Relaxed structures from a DFT study of Zr on W's site beside a vacancy of Se in free-standing monolayer 2H-WSe2

They can include metastable forms and reference structures, such as a clean host or a free molecule. Learned potentials proposed many of the starting structures, and made any amorphous part.

A slab (Se71W35Zr, charge +1, net moment 3 μB), relaxed in r2SCAN+rVV10:
107
Lattice="19.7951 0 0 -9.8975 17.143 0 0 0 19" pbc="T T F"
Se -0.001 2.012 7.703
Se -1.679 4.834 7.802
Se 1.678 4.835 7.801
Se 3.293 1.907 7.877
Se 6.6 1.914 7.939
Se 13.195 1.914 7.94
Se 16.501 1.906 7.878
Se 4.96 4.765 7.924
Se 14.835 4.765 7.925
Se -3.314 7.636 7.921
Se 3.313 7.636 7.92
Se 6.604 7.62 7.946
Se 13.191 7.62 7.947
Se 0 7.666 7.891
Se -4.948 10.472 7.948
Se -1.652 10.495 7.926
Se 1.651 10.495 7.926
Se 4.948 10.473 7.948
Se -6.575 13.305 7.938
Se -3.292 13.334 7.948
Se 0 13.341 7.938
Se 3.292 13.334 7.949
Se 6.574 13.305 7.939
Se -8.196 16.149 7.929
Se 8.195 16.149 7.93
Se -4.905 16.176 7.917
Se -1.639 16.197 7.944
Se 1.639 16.197 7.945
Se 4.905 16.176 7.918
Se 9.897 1.914 7.951
Se 8.251 4.763 7.956
Se 11.544 4.763 7.957
Se 9.897 7.617 7.962
Se 8.25 10.47 7.962
Se 11.545 10.47 7.962
Se 9.897 13.337 7.973
W -1.57 2.956 9.417
W 1.57 2.957 9.417
W 0 5.708 9.503
W 6.601 0.006 9.603
W 9.897 0.011 9.616
W 13.193 0.006 9.604
Zr 0 0.163 9.599
W 4.912 2.858 9.576
W 8.242 2.856 9.618
W 11.552 2.856 9.619
W 14.882 2.858 9.577
W -3.281 5.709 9.566
W 3.281 5.71 9.565
W 6.589 5.717 9.61
W 9.897 5.713 9.625
W 13.206 5.717 9.611
W -1.653 8.582 9.578
W 1.652 8.582 9.577
W 4.948 8.566 9.609
W 8.243 8.565 9.626
W 11.552 8.565 9.626
W 14.847 8.566 9.609
W -6.591 11.42 9.622
W -3.293 11.425 9.609
W 0 11.433 9.6
W 3.293 11.425 9.609
W 6.59 11.42 9.622
W 9.897 11.427 9.63
W -8.194 14.246 9.62
W 8.194 14.246 9.62
W -4.947 14.29 9.61
W -1.642 14.291 9.61
W 1.641 14.291 9.611
W 4.946 14.289 9.611
W -6.545 17.135 9.567
W 6.545 17.135 9.568
Se 3.127 1.932 11.168
Se 16.667 1.933 11.169
Se -1.584 4.724 11.192
Se 1.584 4.724 11.192
Se 0 7.592 11.212
Se 3.278 7.6 11.25
Se 6.556 1.915 11.265
Se 9.897 1.911 11.287
Se 13.238 1.915 11.266
Se 4.913 4.752 11.25
Se 8.236 4.76 11.283
Se 11.558 4.761 11.283
Se 14.881 4.753 11.251
Se -3.279 7.6 11.25
Se 6.585 7.611 11.286
Se 9.897 7.614 11.292
Se 13.209 7.611 11.287
Se -4.934 10.464 11.281
Se -1.642 10.467 11.266
Se 1.642 10.466 11.266
Se 4.934 10.464 11.28
Se 8.243 10.47 11.292
Se 11.552 10.47 11.292
Se -6.567 13.314 11.297
Se -3.292 13.334 11.273
Se 0 13.331 11.277
Se 3.291 13.334 11.273
Se 6.567 13.314 11.297
Se 9.897 13.347 11.276
Se -8.179 16.188 11.273
Se -4.933 16.204 11.271
Se -1.65 16.198 11.276
Se 1.649 16.199 11.277
Se 4.932 16.204 11.272
Se 8.179 16.188 11.274

A slab (Se71W35Zr, charge +1, net moment 5 μB), relaxed in r2SCAN+rVV10:
107
Lattice="19.7951 0 0 -9.8975 17.143 0 0 0 19" pbc="T T F"
Se 3.367 1.875 7.781
Se 16.428 1.875 7.783
Se -0.001 2.04 7.804
Se -1.678 4.859 7.754
Se 1.677 4.859 7.754
Se 6.623 1.908 7.874
Se 9.898 1.908 7.882
Se 13.172 1.908 7.875
Se 4.968 4.774 7.862
Se 8.257 4.768 7.888
Se 11.538 4.768 7.888
Se 14.826 4.774 7.863
Se -3.317 7.646 7.867
Se 3.317 7.646 7.867
Se 6.607 7.63 7.889
Se 9.897 7.628 7.9
Se 13.188 7.63 7.89
Se 0 7.654 7.856
Se -4.949 10.478 7.895
Se -1.65 10.487 7.881
Se 1.649 10.487 7.881
Se 4.949 10.479 7.894
Se 8.252 10.482 7.91
Se 11.543 10.482 7.91
Se -6.579 13.31 7.895
Se -3.29 13.325 7.895
Se 0 13.331 7.885
Se 3.289 13.325 7.895
Se 6.578 13.31 7.895
Se 9.897 13.349 7.925
Se -8.193 16.152 7.886
Se -4.897 16.167 7.866
Se -1.634 16.185 7.883
Se 1.634 16.186 7.883
Se 4.897 16.167 7.867
Se 8.192 16.152 7.887
W 1.766 2.946 9.361
W 18.029 2.948 9.363
W 6.617 0.001 9.542
W 13.178 0.001 9.543
W 4.938 2.849 9.513
W 14.857 2.849 9.515
W -3.293 5.721 9.506
W -0.001 5.708 9.473
W 3.293 5.721 9.505
W 6.601 5.72 9.547
W 13.194 5.72 9.547
W -1.654 8.576 9.535
W 1.654 8.576 9.535
W -6.526 17.14 9.521
W 6.526 17.14 9.522
W 9.897 0.007 9.553
Zr 0 0.12 9.577
W 8.255 2.859 9.552
W 11.54 2.859 9.552
W 9.897 5.721 9.56
W -4.952 8.574 9.556
W 4.951 8.574 9.555
W 8.246 8.572 9.568
W 11.548 8.572 9.569
W -6.589 11.422 9.572
W -3.293 11.421 9.56
W 0 11.429 9.553
W 3.292 11.421 9.56
W 6.589 11.422 9.572
W 9.897 11.439 9.58
W -8.2 14.256 9.578
W -4.937 14.284 9.56
W -1.639 14.284 9.556
W 1.639 14.284 9.556
W 4.936 14.284 9.56
W 8.199 14.256 9.578
Se -1.623 4.713 11.139
Se 1.622 4.713 11.138
Se 3.222 1.914 11.152
Se 6.582 1.915 11.201
Se 9.897 1.909 11.224
Se 13.212 1.915 11.202
Se 16.573 1.915 11.153
Se 4.931 4.757 11.182
Se 8.243 4.763 11.22
Se 11.551 4.763 11.22
Se 14.864 4.757 11.183
Se -3.29 7.601 11.201
Se 0 7.592 11.175
Se 3.29 7.601 11.201
Se 6.592 7.614 11.226
Se 9.897 7.618 11.233
Se 13.203 7.614 11.227
Se -4.936 10.466 11.232
Se -1.643 10.463 11.22
Se 1.642 10.463 11.22
Se 4.936 10.465 11.232
Se 8.245 10.474 11.239
Se 11.55 10.474 11.239
Se -6.563 13.315 11.245
Se -3.286 13.329 11.224
Se 0 13.329 11.227
Se 3.285 13.329 11.224
Se 6.563 13.315 11.246
Se 9.897 13.353 11.235
Se -8.157 16.191 11.24
Se -4.912 16.197 11.216
Se -1.642 16.194 11.219
Se 1.642 16.194 11.22
Se 4.912 16.197 11.217
Se 8.157 16.19 11.24

A slab (Se71W35Zr, charge +1, net moment 3 μB), relaxed in HSE06:
107
Lattice="19.7233 0 0 -9.8616 17.0809 0 0 0 19" pbc="T T F"
Se 0.001 2.004 7.705
Se -1.673 4.822 7.792
Se 1.673 4.822 7.794
Se 3.284 1.899 7.881
Se 6.577 1.907 7.941
Se 13.145 1.906 7.94
Se 16.441 1.898 7.88
Se 4.944 4.749 7.924
Se 14.779 4.749 7.923
Se -3.303 7.609 7.919
Se 0 7.645 7.885
Se 3.303 7.61 7.919
Se 6.581 7.591 7.949
Se 13.142 7.591 7.949
Se -4.931 10.433 7.949
Se 4.931 10.433 7.949
Se -1.646 10.459 7.924
Se 1.646 10.459 7.925
Se -6.549 13.253 7.935
Se -3.28 13.285 7.948
Se 0 13.294 7.938
Se 3.279 13.285 7.949
Se 6.548 13.253 7.936
Se -8.162 16.087 7.93
Se -4.884 16.115 7.915
Se -1.632 16.139 7.946
Se 1.631 16.139 7.946
Se 4.883 16.114 7.915
Se 8.162 16.087 7.93
Se 9.861 1.908 7.953
Se 8.221 4.746 7.96
Se 11.501 4.746 7.959
Se 9.861 7.588 7.966
Se 8.22 10.43 7.965
Se 11.503 10.429 7.964
Se 9.861 13.285 7.977
W -1.561 2.961 9.407
W 1.562 2.96 9.409
W 0 5.693 9.491
W 6.577 0.004 9.601
W 9.861 0.012 9.614
W 13.146 0.004 9.601
Zr -0.001 0.152 9.599
W 8.212 2.845 9.618
W 11.511 2.845 9.617
W 4.897 2.851 9.574
W 14.826 2.851 9.572
W -3.269 5.688 9.559
W 3.269 5.688 9.56
W 6.564 5.695 9.61
W 9.861 5.692 9.626
W 13.159 5.695 9.609
W 4.931 8.534 9.606
W 8.212 8.533 9.626
W 11.511 8.533 9.626
W 14.793 8.533 9.605
W -1.646 8.551 9.57
W 1.646 8.551 9.571
W -6.567 11.379 9.619
W -3.281 11.383 9.605
W 0 11.392 9.595
W 3.281 11.383 9.605
W 6.566 11.379 9.62
W 9.862 11.38 9.628
W -8.155 14.187 9.617
W -4.93 14.236 9.607
W -1.636 14.239 9.607
W 1.635 14.239 9.608
W 4.929 14.236 9.607
W 8.156 14.187 9.617
W -6.512 17.067 9.566
W 6.511 17.066 9.565
Se 3.115 1.926 11.155
Se 16.609 1.925 11.154
Se -1.574 4.712 11.183
Se 1.574 4.712 11.183
Se 4.892 4.736 11.245
Se 14.831 4.736 11.244
Se -3.265 7.571 11.24
Se 0 7.566 11.201
Se 3.264 7.572 11.241
Se 6.532 1.907 11.259
Se 9.862 1.903 11.282
Se 13.191 1.908 11.258
Se 8.205 4.743 11.279
Se 11.518 4.743 11.279
Se 6.56 7.583 11.282
Se 9.862 7.586 11.289
Se 13.163 7.582 11.281
Se -4.916 10.424 11.273
Se -1.636 10.427 11.257
Se 1.635 10.428 11.257
Se 4.915 10.425 11.274
Se 8.212 10.431 11.288
Se 11.511 10.431 11.288
Se -6.54 13.263 11.294
Se -3.28 13.284 11.266
Se 0 13.282 11.27
Se 3.279 13.285 11.266
Se 6.54 13.264 11.295
Se 9.862 13.298 11.266
Se -8.145 16.123 11.268
Se -4.912 16.142 11.269
Se -1.643 16.139 11.271
Se 1.643 16.139 11.27
Se 4.911 16.143 11.269
Se 8.144 16.123 11.268

A slab (Se71W35Zr, charge +1, net moment 1 μB), relaxed in HSE06:
107
Lattice="19.7233 0 0 -9.8616 17.0809 0 0 0 19" pbc="T T F"
Se 0.001 2.003 7.704
Se -1.672 4.821 7.795
Se 1.671 4.821 7.796
Se 3.284 1.898 7.884
Se 6.577 1.907 7.942
Se 13.145 1.906 7.942
Se 16.44 1.898 7.884
Se 4.943 4.749 7.925
Se 14.779 4.749 7.925
Se -3.303 7.61 7.92
Se 0 7.643 7.888
Se 3.302 7.61 7.921
Se 6.581 7.592 7.95
Se 13.141 7.591 7.949
Se -4.932 10.434 7.95
Se -1.647 10.459 7.926
Se 1.646 10.459 7.926
Se -6.55 13.254 7.937
Se -0.001 13.294 7.94
Se 6.548 13.255 7.937
Se -8.163 16.09 7.93
Se -4.884 16.115 7.917
Se -1.633 16.139 7.947
Se 1.631 16.139 7.947
Se 4.883 16.114 7.916
Se 8.164 16.089 7.931
Se 9.861 1.907 7.954
Se 8.221 4.746 7.96
Se 11.501 4.746 7.96
Se 9.861 7.588 7.966
Se 4.931 10.434 7.95
Se 8.219 10.43 7.965
Se 11.503 10.43 7.965
Se -3.281 13.285 7.95
Se 3.279 13.285 7.95
Se 9.861 13.286 7.978
W -1.565 2.96 9.413
W 1.566 2.961 9.413
W 0 5.691 9.495
W 6.576 0.004 9.603
W 9.861 0.011 9.615
W 13.146 0.004 9.602
Zr -0.002 0.158 9.6
W 8.212 2.845 9.618
W 11.511 2.845 9.618
W 4.897 2.851 9.575
W 14.826 2.85 9.575
W -3.269 5.688 9.561
W 3.268 5.688 9.561
W 6.563 5.695 9.61
W 9.861 5.692 9.626
W 13.159 5.696 9.61
W 4.93 8.534 9.607
W 8.213 8.534 9.626
W 11.51 8.533 9.626
W 14.792 8.533 9.607
W -1.646 8.551 9.573
W 1.646 8.552 9.573
W -6.567 11.379 9.62
W -3.282 11.383 9.606
W -0.001 11.392 9.597
W 3.281 11.383 9.607
W 6.566 11.379 9.621
W 9.861 11.381 9.629
W -8.157 14.189 9.618
W -4.93 14.237 9.609
W -1.636 14.239 9.609
W 1.635 14.239 9.609
W 4.929 14.237 9.608
W 8.156 14.187 9.618
W -6.512 17.067 9.568
W 6.508 17.066 9.568
Se 3.118 1.925 11.158
Se 16.606 1.924 11.158
Se -1.576 4.713 11.187
Se 1.576 4.713 11.187
Se 4.892 4.737 11.246
Se 14.83 4.736 11.246
Se -3.266 7.572 11.242
Se 0 7.566 11.203
Se 3.265 7.572 11.242
Se 6.532 1.908 11.261
Se 9.862 1.903 11.283
Se 13.19 1.907 11.26
Se 8.205 4.743 11.28
Se 11.517 4.743 11.28
Se 6.56 7.583 11.282
Se 9.861 7.586 11.289
Se 13.162 7.583 11.282
Se -4.916 10.424 11.275
Se -1.637 10.428 11.258
Se 1.635 10.428 11.259
Se 4.915 10.425 11.275
Se 8.212 10.431 11.288
Se 11.51 10.431 11.288
Se -6.541 13.264 11.295
Se -3.28 13.284 11.268
Se -0.001 13.282 11.271
Se 3.278 13.284 11.268
Se 6.54 13.264 11.296
Se 9.862 13.298 11.267
Se -8.147 16.125 11.269
Se -4.912 16.142 11.271
Se -1.643 16.139 11.272
Se 1.643 16.139 11.272
Se 4.911 16.142 11.271
Se 8.146 16.125 11.269

A slab (Se71W35Zr, charge +1, net moment 1 μB), relaxed in HSE06:
107
Lattice="19.7233 0 0 -9.8616 17.0809 0 0 0 19" pbc="T T F"
Se 0 2 7.705
Se -1.672 4.822 7.794
Se 1.672 4.821 7.797
Se 3.283 1.898 7.885
Se 6.577 1.906 7.943
Se 13.145 1.906 7.942
Se 16.44 1.897 7.882
Se 4.944 4.748 7.926
Se 14.779 4.749 7.924
Se -3.303 7.609 7.92
Se 0.001 7.644 7.888
Se 3.303 7.61 7.921
Se 13.141 7.591 7.95
Se -4.931 10.433 7.95
Se -1.646 10.459 7.927
Se 1.647 10.459 7.927
Se -6.549 13.254 7.937
Se 0 13.294 7.94
Se 6.549 13.254 7.938
Se -8.163 16.089 7.931
Se -4.884 16.114 7.916
Se -1.632 16.139 7.948
Se 1.632 16.138 7.948
Se 4.884 16.114 7.916
Se 8.164 16.089 7.931
Se 9.861 1.907 7.955
Se 8.221 4.746 7.961
Se 11.501 4.746 7.96
Se 6.582 7.591 7.95
Se 9.861 7.588 7.966
Se 4.931 10.433 7.951
Se 8.22 10.43 7.965
Se 11.503 10.43 7.965
Se -3.28 13.285 7.95
Se 3.28 13.285 7.951
Se 9.861 13.286 7.978
W -1.565 2.961 9.411
W 1.563 2.959 9.413
W 0 5.692 9.495
W 6.576 0.003 9.603
W 9.862 0.011 9.615
W 13.147 0.004 9.602
Zr 0.001 0.156 9.602
W 8.212 2.845 9.619
W 11.51 2.845 9.618
W 4.896 2.851 9.576
W 14.826 2.851 9.574
W -3.269 5.687 9.56
W 3.269 5.688 9.562
W 6.564 5.695 9.611
W 9.862 5.692 9.626
W 13.159 5.695 9.61
W 4.931 8.533 9.607
W 8.213 8.533 9.627
W 11.51 8.533 9.626
W 14.793 8.533 9.606
W -1.646 8.551 9.573
W 1.646 8.551 9.573
W -6.567 11.379 9.62
W -3.282 11.383 9.607
W 0 11.391 9.598
W 3.282 11.383 9.607
W 6.567 11.379 9.621
W 9.862 11.38 9.629
W -8.156 14.186 9.618
W -4.929 14.237 9.608
W -1.636 14.239 9.609
W 1.635 14.239 9.61
W 4.93 14.237 9.609
W 8.157 14.189 9.618
W -6.509 17.067 9.568
W 6.511 17.066 9.567
Se 3.116 1.925 11.159
Se 16.606 1.925 11.157
Se -1.575 4.712 11.186
Se 1.575 4.712 11.186
Se 4.893 4.737 11.247
Se 14.83 4.736 11.245
Se -3.265 7.571 11.241
Se 0 7.566 11.203
Se 3.265 7.572 11.243
Se 6.532 1.907 11.261
Se 9.861 1.903 11.284
Se 13.191 1.908 11.26
Se 8.205 4.743 11.28
Se 11.518 4.743 11.28
Se 6.561 7.583 11.283
Se 9.862 7.586 11.29
Se 13.163 7.582 11.282
Se -4.916 10.424 11.275
Se -1.636 10.427 11.259
Se 1.636 10.428 11.259
Se 4.916 10.425 11.275
Se 8.213 10.431 11.289
Se 11.511 10.431 11.288
Se -6.54 13.263 11.295
Se -3.279 13.284 11.268
Se 0 13.282 11.272
Se 3.279 13.285 11.268
Se 6.541 13.264 11.295
Se 9.862 13.297 11.267
Se -8.145 16.124 11.269
Se -4.911 16.141 11.272
Se -1.643 16.139 11.272
Se 1.643 16.139 11.272
Se 4.912 16.142 11.271
Se 8.146 16.125 11.269

A slab (Se71W35Zr, net moment 2 μB), relaxed in HSE06:
107
Lattice="19.7233 0 0 -9.8616 17.0809 0 0 0 19" pbc="T T F"
Se -0.002 1.992 7.695
Se -1.678 4.779 7.846
Se 1.664 4.817 7.814
Se 3.278 1.894 7.895
Se 16.433 1.921 7.898
Se 4.939 4.748 7.938
Se 14.777 4.752 7.947
Se -3.301 7.604 7.934
Se -0.005 7.635 7.903
Se 3.298 7.607 7.936
Se -1.645 10.454 7.943
Se 1.647 10.457 7.943
Se -6.544 13.252 7.947
Se -8.159 16.087 7.939
Se -4.877 16.11 7.925
Se 8.174 16.087 7.921
Se 6.575 1.905 7.953
Se 9.863 1.907 7.973
Se 13.145 1.907 7.961
Se 8.218 4.746 7.975
Se 11.499 4.747 7.974
Se 6.578 7.592 7.966
Se 9.86 7.589 7.981
Se 13.141 7.591 7.968
Se -4.929 10.43 7.964
Se 4.93 10.436 7.966
Se 8.218 10.432 7.977
Se 11.503 10.433 7.978
Se -3.275 13.282 7.961
Se 0.004 13.294 7.956
Se 3.283 13.291 7.962
Se 6.549 13.259 7.953
Se 9.86 13.291 7.991
Se -1.627 16.137 7.96
Se 1.639 16.139 7.96
Se 4.912 16.137 7.953
W 1.544 2.943 9.417
W -1.566 2.884 9.458
W -0.002 5.692 9.513
W 6.58 0.002 9.613
W 9.866 0.006 9.629
W 13.141 0.006 9.62
W 16.43 0.033 9.584
Zr -0.03 0.172 9.594
W 4.895 2.849 9.584
W 8.207 2.845 9.631
W 11.51 2.852 9.634
W 14.816 2.855 9.599
W -3.277 5.697 9.582
W 3.267 5.685 9.574
W 6.561 5.693 9.623
W 9.859 5.692 9.64
W 13.15 5.695 9.627
W -4.926 8.532 9.622
W -1.648 8.545 9.589
W 1.64 8.547 9.587
W 4.926 8.534 9.621
W 8.211 8.536 9.639
W 11.508 8.538 9.64
W -6.564 11.379 9.632
W -3.281 11.383 9.619
W 0.001 11.39 9.611
W 3.281 11.389 9.62
W 6.568 11.381 9.634
W 9.859 11.382 9.64
W -8.151 14.19 9.625
W -4.923 14.234 9.618
W -1.635 14.238 9.621
W 1.641 14.242 9.623
W 4.929 14.236 9.622
W 8.156 14.204 9.628
W -6.508 17.057 9.572
Se 3.109 1.916 11.159
Se 16.573 1.941 11.201
Se -1.58 4.695 11.192
Se 1.57 4.699 11.195
Se -0.003 7.561 11.221
Se 6.528 1.905 11.271
Se 9.859 1.903 11.293
Se 13.182 1.907 11.28
Se 4.888 4.732 11.258
Se 8.201 4.742 11.292
Se 11.512 4.745 11.298
Se 14.821 4.744 11.266
Se -3.265 7.573 11.263
Se 3.261 7.568 11.255
Se 6.557 7.583 11.293
Se 9.859 7.589 11.301
Se 13.16 7.586 11.294
Se -4.915 10.425 11.287
Se -1.636 10.426 11.27
Se 1.637 10.427 11.271
Se 4.915 10.427 11.286
Se 8.212 10.435 11.301
Se 11.509 10.437 11.299
Se -6.538 13.266 11.304
Se -3.277 13.284 11.28
Se 0.003 13.282 11.282
Se 3.282 13.29 11.283
Se 6.543 13.271 11.305
Se 9.862 13.304 11.272
Se -8.15 16.13 11.267
Se -4.91 16.139 11.278
Se -1.641 16.138 11.283
Se 1.647 16.138 11.289
Se 8.165 16.13 11.29
Se 4.939 16.159 11.266

A slab (Se71W35Zr), relaxed in HSE06:
107
Lattice="19.7233 0 0 -9.8616 17.0809 0 0 0 19" pbc="T T F"
Se 0.001 1.964 7.68
Se 3.291 1.922 7.904
Se 16.433 1.924 7.901
Se -1.67 4.768 7.852
Se 1.668 4.765 7.854
Se 14.777 4.752 7.95
Se -3.296 7.599 7.934
Se 0 7.619 7.907
Se 3.296 7.597 7.934
Se -1.643 10.45 7.942
Se 1.645 10.449 7.942
Se -6.53 13.249 7.945
Se 6.531 13.251 7.944
Se 6.578 1.906 7.967
Se 9.861 1.908 7.982
Se 13.145 1.906 7.966
Se 4.944 4.75 7.951
Se 8.222 4.746 7.976
Se 11.5 4.747 7.976
Se 6.579 7.591 7.967
Se 9.861 7.591 7.984
Se 13.143 7.592 7.967
Se -4.927 10.43 7.969
Se 4.927 10.43 7.969
Se 8.222 10.44 7.978
Se 11.501 10.44 7.978
Se -3.274 13.289 7.963
Se 0.001 13.293 7.96
Se 3.276 13.289 7.963
Se 9.862 13.324 8.012
Se -8.163 16.089 7.964
Se -4.901 16.136 7.962
Se -1.631 16.139 7.962
Se 1.633 16.139 7.962
Se 4.902 16.136 7.96
Se 8.167 16.092 7.965
W -1.559 2.865 9.461
W 1.561 2.863 9.464
W -0.001 5.682 9.521
W 3.306 0.035 9.595
W 6.594 0.004 9.626
W 9.862 0.002 9.634
W 13.131 0.004 9.625
W 16.417 0.037 9.592
Zr 0.003 0.244 9.625
W 4.907 2.855 9.606
W 8.209 2.853 9.639
W 11.514 2.853 9.638
W 14.816 2.856 9.603
W -3.275 5.693 9.582
W 3.274 5.692 9.583
W 6.572 5.696 9.628
W 9.861 5.692 9.642
W 13.149 5.697 9.628
W -4.923 8.527 9.621
W -1.643 8.541 9.589
W 1.644 8.541 9.589
W 4.922 8.527 9.621
W 8.21 8.543 9.639
W 11.511 8.543 9.639
W -6.57 11.382 9.634
W -3.274 11.386 9.62
W 0.001 11.385 9.61
W 3.275 11.386 9.619
W 6.57 11.383 9.633
W 9.861 11.395 9.643
W -8.105 14.198 9.637
W -4.923 14.226 9.626
W -1.636 14.243 9.625
W 1.638 14.243 9.625
W 4.925 14.227 9.625
W 8.106 14.199 9.636
Se 3.153 1.943 11.212
Se 16.572 1.944 11.209
Se -1.579 4.685 11.193
Se 1.578 4.685 11.194
Se 0 7.555 11.223
Se 6.543 1.906 11.286
Se 9.862 1.904 11.296
Se 13.181 1.907 11.284
Se 4.9 4.746 11.268
Se 8.208 4.747 11.3
Se 11.514 4.747 11.3
Se 14.821 4.747 11.267
Se -3.261 7.57 11.262
Se 3.261 7.569 11.262
Se 6.56 7.587 11.294
Se 9.861 7.593 11.298
Se 13.162 7.588 11.294
Se -4.912 10.422 11.282
Se -1.633 10.422 11.27
Se 1.635 10.422 11.27
Se 4.912 10.422 11.281
Se 8.215 10.44 11.301
Se 11.508 10.44 11.301
Se -6.518 13.253 11.32
Se -3.272 13.284 11.285
Se 0.001 13.279 11.281
Se 3.275 13.285 11.284
Se 6.519 13.255 11.319
Se 9.861 13.329 11.263
Se -8.152 16.119 11.273
Se -1.638 16.135 11.296
Se 1.641 16.135 11.295
Se 8.154 16.122 11.27
Se -4.923 16.152 11.272
Se 4.925 16.154 11.27

A slab (Se71W35Zr, net moment 2 μB), relaxed in HSE06:
107
Lattice="19.7233 0 0 -9.8616 17.0809 0 0 0 19" pbc="T T F"
Se 0 1.997 7.715
Se -1.673 4.824 7.797
Se 1.673 4.824 7.797
Se 3.276 1.897 7.882
Se 6.576 1.906 7.933
Se 13.148 1.906 7.934
Se 16.447 1.898 7.883
Se 4.941 4.749 7.921
Se 14.782 4.749 7.922
Se -3.303 7.611 7.919
Se 0 7.647 7.883
Se 3.303 7.611 7.918
Se 6.581 7.592 7.949
Se 13.143 7.592 7.949
Se -4.93 10.435 7.941
Se 4.931 10.435 7.941
Se -1.647 10.459 7.925
Se 1.647 10.459 7.925
Se -6.566 13.261 7.946
Se -3.281 13.283 7.94
Se 0 13.293 7.935
Se 3.282 13.283 7.94
Se 6.566 13.261 7.946
Se 9.862 13.265 7.94
Se -8.147 16.079 7.877
Se -4.881 16.112 7.906
Se -1.632 16.136 7.941
Se 1.633 16.137 7.941
Se 4.881 16.113 7.906
Se 8.147 16.079 7.878
Se 9.862 1.907 7.95
Se 8.22 4.747 7.956
Se 11.503 4.747 7.956
Se 9.862 7.587 7.96
Se 8.218 10.428 7.959
Se 11.506 10.428 7.959
W -1.547 2.964 9.41
W 1.547 2.964 9.409
Zr 0.001 0.06 9.542
W 0 5.701 9.491
W -6.521 17.055 9.55
W 6.577 0.005 9.593
W 9.862 0.009 9.608
W 13.147 0.005 9.593
W 8.21 2.845 9.611
W 11.514 2.845 9.611
W 4.899 2.85 9.567
W 14.824 2.85 9.568
W -3.269 5.692 9.559
W 3.269 5.691 9.559
W 6.563 5.693 9.606
W 9.862 5.692 9.621
W 13.161 5.693 9.606
W -4.928 8.54 9.603
W 4.928 8.539 9.603
W 8.218 8.532 9.621
W 11.506 8.532 9.621
W -1.645 8.551 9.57
W 1.645 8.551 9.57
W -6.561 11.373 9.612
W -3.285 11.385 9.601
W 0 11.393 9.592
W 3.286 11.385 9.601
W 6.562 11.373 9.612
W 9.862 11.384 9.617
W -4.922 14.238 9.597
W -1.639 14.236 9.602
W 1.639 14.236 9.602
W 4.922 14.239 9.597
W 8.221 14.207 9.598
W 11.502 14.207 9.597
W 6.521 17.055 9.55
Se 3.114 1.921 11.139
Se 16.609 1.921 11.139
Se -1.572 4.715 11.184
Se 1.572 4.714 11.184
Se 4.892 4.733 11.241
Se 14.831 4.733 11.241
Se -3.266 7.575 11.239
Se 0 7.57 11.201
Se 3.266 7.574 11.239
Se 6.531 1.905 11.253
Se 9.862 1.902 11.274
Se 13.193 1.905 11.253
Se 8.205 4.742 11.273
Se 11.519 4.742 11.273
Se 6.561 7.585 11.274
Se 9.862 7.586 11.285
Se 13.162 7.585 11.274
Se -4.918 10.43 11.272
Se -1.637 10.43 11.251
Se 1.638 10.43 11.251
Se 4.918 10.43 11.272
Se 8.213 10.435 11.277
Se 11.51 10.435 11.277
Se -6.567 13.281 11.261
Se -3.284 13.285 11.262
Se 0 13.284 11.264
Se 3.285 13.285 11.262
Se 6.568 13.28 11.261
Se 9.862 13.288 11.272
Se -8.153 16.134 11.26
Se -4.917 16.142 11.255
Se -1.645 16.138 11.262
Se 1.646 16.138 11.262
Se 4.918 16.142 11.255
Se 8.154 16.134 11.26

A slab (Se71W35Zr), relaxed in HSE06:
107
Lattice="19.7233 0 0 -9.8616 17.0809 0 0 0 19" pbc="T T F"
Se -0.003 1.993 7.695
Se -1.678 4.779 7.847
Se 1.664 4.816 7.816
Se 3.276 1.894 7.897
Se 16.432 1.921 7.898
Se 4.938 4.747 7.939
Se 14.776 4.752 7.948
Se -3.301 7.604 7.935
Se -0.006 7.634 7.904
Se 3.298 7.607 7.937
Se -1.645 10.454 7.944
Se 1.647 10.456 7.943
Se -6.544 13.251 7.948
Se -8.16 16.086 7.94
Se -4.878 16.11 7.926
Se 8.175 16.089 7.922
Se 6.575 1.904 7.954
Se 9.862 1.907 7.973
Se 13.145 1.907 7.962
Se 8.218 4.745 7.975
Se 11.499 4.747 7.975
Se 6.578 7.591 7.966
Se 9.859 7.589 7.982
Se 13.141 7.591 7.969
Se -4.929 10.43 7.965
Se 4.93 10.436 7.967
Se 8.218 10.432 7.978
Se 11.503 10.432 7.978
Se -3.275 13.282 7.962
Se 0.005 13.293 7.957
Se 3.284 13.292 7.963
Se 6.549 13.26 7.954
Se 9.86 13.29 7.991
Se -1.627 16.137 7.961
Se 1.64 16.139 7.961
Se 4.912 16.137 7.953
W 1.543 2.942 9.42
W -1.566 2.884 9.459
W -0.003 5.691 9.514
W 6.58 0.002 9.614
W 9.866 0.006 9.629
W 13.141 0.006 9.62
W 16.43 0.034 9.584
Zr -0.028 0.174 9.594
W 4.894 2.848 9.586
W 8.207 2.844 9.632
W 11.51 2.851 9.635
W 14.816 2.856 9.6
W -3.278 5.697 9.583
W 3.266 5.686 9.575
W 6.56 5.693 9.624
W 9.858 5.691 9.641
W 13.149 5.695 9.628
W -4.926 8.532 9.622
W -1.648 8.545 9.59
W 1.64 8.547 9.588
W 4.926 8.534 9.621
W 8.211 8.536 9.64
W 11.507 8.538 9.64
W -6.564 11.378 9.633
W -3.28 11.383 9.62
W 0.002 11.39 9.612
W 3.281 11.389 9.621
W 6.568 11.381 9.634
W 9.859 11.382 9.64
W -8.151 14.188 9.626
W -4.923 14.233 9.619
W -1.635 14.237 9.622
W 1.641 14.242 9.624
W 4.93 14.236 9.623
W 8.157 14.203 9.629
W -6.508 17.056 9.574
Se 3.109 1.916 11.161
Se 16.572 1.941 11.201
Se -1.581 4.694 11.194
Se 1.57 4.699 11.196
Se -0.004 7.561 11.221
Se 6.528 1.904 11.272
Se 9.859 1.902 11.294
Se 13.182 1.907 11.28
Se 4.888 4.732 11.259
Se 8.201 4.742 11.293
Se 11.512 4.745 11.298
Se 14.821 4.744 11.266
Se -3.265 7.573 11.264
Se 3.261 7.568 11.256
Se 6.557 7.583 11.294
Se 9.859 7.588 11.302
Se 13.16 7.586 11.294
Se -4.915 10.424 11.287
Se -1.635 10.426 11.271
Se 1.637 10.427 11.271
Se 4.915 10.427 11.287
Se 8.212 10.435 11.301
Se 11.51 10.436 11.3
Se -6.538 13.265 11.305
Se -3.277 13.283 11.281
Se 0.003 13.282 11.283
Se 3.283 13.29 11.284
Se 6.543 13.271 11.305
Se 9.862 13.304 11.273
Se -8.151 16.129 11.268
Se -4.91 16.138 11.279
Se -1.641 16.137 11.284
Se 1.647 16.138 11.29
Se 8.167 16.132 11.289
Se 4.939 16.159 11.267
